Relaxed surfaces of NdOBr (P4/nmm)

Miller indices refer to the conventional cell with roughly a = 4.0 Å, c = 7.5 Å. A slab's termination, or an adsorbate's site, needn't be the most stable one. Unless it was free, the lattice is the bulk crystal's, which may come from another functional.

A (001) slab (2 Br, 2 Nd and 2 O atoms), relaxed in r2SCAN+rVV10:
6
Lattice="4.0534 0 0 0 4.0534 0 0 0 20.8938" pbc="T T F"
Br 3.04 3.04 7.668
Nd 1.013 1.013 9.275
O 3.04 1.013 10.447
O 1.013 3.04 10.447
Nd 3.04 3.04 11.619
Br 1.013 1.013 13.226

A (001) slab with H2O added as an adsorbate (4 Br, 2 H, 4 Nd and 5 O atoms), relaxed in r2SCAN+rVV10 with the first 8 atoms held:
15
Lattice="4.0534 4.0534 0 -4.0534 4.0534 0 0 0 20.8938" pbc="T T F"
Br -1.013 3.04 6.418
Br 3.04 3.04 6.418
Nd 1.013 1.013 8.025
Nd 1.013 5.067 8.025
O -1.013 1.013 9.197
O -3.04 3.04 9.197
O 1.013 3.04 9.197
O -1.013 5.067 9.197
Nd -1.012 3.04 10.334
Nd 3.04 3.04 10.409
Br 1 1.021 11.933
Br 0.999 5.061 11.932
O -0.965 7.097 13.118
H 2.57 3.815 13.385
H -1.5 6.336 13.387
